Relaxed structures from a DFT study of B on Si's site next to interstitial Mn in Si (Fd-3m)

They can include metastable forms, forms that only their symmetry keeps from distorting, and reference structures, such as a clean host or a free molecule. Many lattices were held, and may come from another functional. Learned potentials proposed many of the starting structures, and made any amorphous part.

A supercell with the defect (1 B, 1 Mn and 215 Si atoms, net moment 4 μB), relaxed in HSE06:
217
Lattice="16.3327 0 0 0 0 16.3327 0 -16.3327 0" pbc="T T T"
Si 0.683 -15.656 0.684
Si 6.119 -15.655 0.675
Si 11.571 -15.654 0.682
Si 3.407 -12.929 0.685
Si 8.847 -12.933 0.681
Si 14.291 -12.937 0.679
Si 0.681 -10.205 0.683
Si 6.126 -10.207 0.681
Si 11.571 -10.209 0.679
Si 3.401 -7.484 0.683
Si 8.847 -7.485 0.68
Si 14.294 -7.483 0.673
Si 0.68 -4.762 0.679
Si 6.124 -4.762 0.683
Si 11.569 -4.764 0.682
Si 3.402 -2.042 0.68
Si 8.847 -2.042 0.68
Si 14.295 -2.042 0.683
Si 4.766 -14.294 2.044
Si 10.209 -14.293 2.043
Si 15.653 -14.294 2.043
Si 2.041 -11.569 2.044
Si 7.487 -11.57 2.041
Si 12.932 -11.571 2.041
Si 4.763 -8.846 2.042
Si 10.209 -8.847 2.04
Si 15.653 -8.84 2.048
Si 2.04 -6.121 2.045
Si 7.485 -6.124 2.042
Si 12.934 -6.125 2.04
Si 4.761 -3.401 2.045
Si 10.208 -3.401 2.043
Si 15.655 -3.403 2.045
Si 2.043 -0.683 2.046
Si 7.481 -0.68 2.046
Si 12.933 -0.681 2.044
Si 3.403 -15.654 3.406
Si 8.852 -15.655 3.409
Si 14.294 -15.656 3.407
Si 0.681 -12.933 3.405
Si 6.126 -12.929 3.402
Si 11.571 -12.932 3.405
Si 3.401 -10.205 3.405
Si 8.847 -10.207 3.402
Si 14.294 -10.215 3.407
Si 0.678 -7.472 3.416
Si 6.123 -7.484 3.404
Si 11.569 -7.484 3.4
Si 3.398 -4.758 3.41
Si 8.844 -4.762 3.404
Si 14.292 -4.763 3.406
Si 0.679 -2.04 3.409
Si 6.113 -2.039 3.414
Si 11.571 -2.042 3.406
Si 2.042 -14.294 4.765
Si 7.484 -14.294 4.762
Si 12.932 -14.294 4.766
Si 4.764 -11.567 4.764
Si 10.208 -11.569 4.762
Si 15.652 -11.583 4.777
Si 2.04 -8.842 4.767
Si 7.485 -8.846 4.764
Si 12.933 -8.844 4.759
Si 4.761 -6.122 4.766
Si 10.207 -6.125 4.763
Si 15.654 -6.102 4.787
Si 2.037 -3.398 4.776
Si 7.482 -3.401 4.766
Si 12.932 -3.402 4.767
Si 4.742 -0.683 4.785
Si 10.22 -0.68 4.777
Si 15.652 -0.681 4.774
Si 0.688 -15.655 6.13
Si 6.121 -15.653 6.124
Si 11.593 -15.657 6.145
Si 14.297 -12.957 6.144
Si 3.405 -12.931 6.122
Si 8.843 -12.929 6.121
Si 0.682 -10.209 6.126
Si 6.123 -10.205 6.126
Si 11.568 -10.202 6.118
Si 3.397 -7.478 6.13
Si 8.844 -7.484 6.126
Si 14.292 -7.486 6.125
Si 6.118 -4.759 6.13
Si 11.569 -4.766 6.123
Si 8.847 -2.042 6.126
Si 14.288 -2.044 6.134
Si 0.671 -4.724 6.164
Si 3.367 -2.033 6.161
Si 4.762 -14.293 7.485
Si 10.201 -14.3 7.474
Si 15.659 -14.326 7.516
Si 2.045 -11.57 7.482
Si 7.483 -11.569 7.486
Si 12.943 -11.559 7.47
Si 4.76 -8.842 7.488
Si 10.208 -8.845 7.487
Si 15.655 -8.846 7.488
Si 2.036 -6.111 7.491
Si 7.483 -6.121 7.488
Si 12.931 -6.127 7.483
Si 4.751 -3.397 7.491
Si 10.209 -3.404 7.484
Si 15.654 -3.342 7.546
Si 1.984 -0.689 7.544
Si 7.481 -0.683 7.483
Si 12.966 -0.675 7.522
Si 3.398 -15.654 8.84
Si 8.843 -15.656 8.844
Si 0.689 -12.94 8.838
Si 6.122 -12.933 8.846
Si 11.551 -12.905 8.804
Si 3.402 -10.209 8.846
Si 8.844 -10.206 8.846
Si 0.679 -7.479 8.85
Si 6.112 -7.472 8.85
Si 11.571 -7.485 8.846
Si 8.848 -4.762 8.847
Si 14.289 -4.759 8.839
Si 6.119 -2.04 8.849
Si 11.577 -2.047 8.838
Si 14.445 -15.788 8.93
Si 14.295 -10.21 8.851
Si 3.364 -4.724 8.857
Si 0.518 -1.883 9.009
Si 12.9 -14.299 10.125
Si 2.011 -14.326 10.201
Si 7.484 -14.295 10.207
Si 4.751 -11.583 10.208
Si 10.207 -11.569 10.214
Si 15.661 -11.585 10.199
Si 2.039 -8.847 10.205
Si 7.479 -8.841 10.208
Si 12.933 -8.847 10.208
Si 4.74 -6.102 10.206
Si 10.22 -6.114 10.208
Si 15.651 -6.115 10.208
Si 7.482 -3.403 10.206
Si 12.959 -3.376 10.2
Si 1.982 -3.342 10.206
Si 4.754 -0.681 10.208
Si 10.207 -0.694 10.192
B 15.647 -0.693 10.213
Si 0.597 -15.788 11.416
Si 14.453 -2 11.408
Mn 14.354 -15.719 11.506
Si 6.121 -15.656 11.566
Si 11.541 -15.655 11.552
Si 3.383 -12.958 11.563
Si 14.303 -12.957 11.557
Si 8.848 -12.937 11.569
Si 0.677 -10.21 11.565
Si 6.12 -10.215 11.566
Si 11.578 -10.214 11.569
Si 3.402 -7.486 11.568
Si 8.854 -7.483 11.566
Si 14.294 -7.483 11.566
Si 0.689 -4.76 11.571
Si 6.121 -4.763 11.568
Si 11.592 -4.745 11.564
Si 3.394 -2.044 11.572
Si 8.845 -2.042 11.565
Si 4.761 -14.294 12.928
Si 10.21 -14.293 12.935
Si 2.058 -11.559 12.917
Si 7.486 -11.571 12.928
Si 12.935 -11.591 12.924
Si 4.769 -8.844 12.926
Si 10.213 -8.85 12.928
Si 15.652 -8.847 12.927
Si 2.044 -6.127 12.929
Si 7.487 -6.125 12.926
Si 12.933 -6.121 12.927
Si 4.761 -3.402 12.929
Si 10.206 -3.408 12.919
Si 15.661 -3.377 12.902
Si 2.005 -0.676 12.894
Si 7.484 -0.682 12.927
Si 12.944 -0.746 12.915
Si 15.736 -14.298 12.96
Si 3.383 -15.657 14.267
Si 8.844 -15.654 14.289
Si 14.308 -15.654 14.317
Si 0.723 -12.905 14.31
Si 6.123 -12.933 14.289
Si 11.567 -12.933 14.293
Si 3.409 -10.202 14.291
Si 8.848 -10.209 14.289
Si 14.291 -10.214 14.282
Si 0.681 -7.485 14.289
Si 6.127 -7.484 14.291
Si 11.572 -7.484 14.288
Si 3.405 -4.766 14.291
Si 8.846 -4.764 14.291
Si 14.297 -4.745 14.268
Si 11.566 -2.064 14.294
Si 0.689 -2.046 14.284
Si 6.122 -2.042 14.29
Si 12.926 -14.294 15.649
Si 12.932 -8.851 15.647
Si 15.653 -6.114 15.64
Si 4.75 -0.68 15.64
Si 10.212 -0.676 15.648
Si 2.054 -14.301 15.659
Si 7.484 -14.293 15.652
Si 4.766 -11.569 15.651
Si 10.208 -11.57 15.653
Si 15.646 -11.569 15.653
Si 2.041 -8.845 15.652
Si 7.487 -8.847 15.651
Si 4.764 -6.125 15.653
Si 10.209 -6.125 15.651
Si 2.044 -3.404 15.651
Si 7.484 -3.401 15.652
Si 12.941 -3.408 15.655
Si 15.668 -0.693 15.653
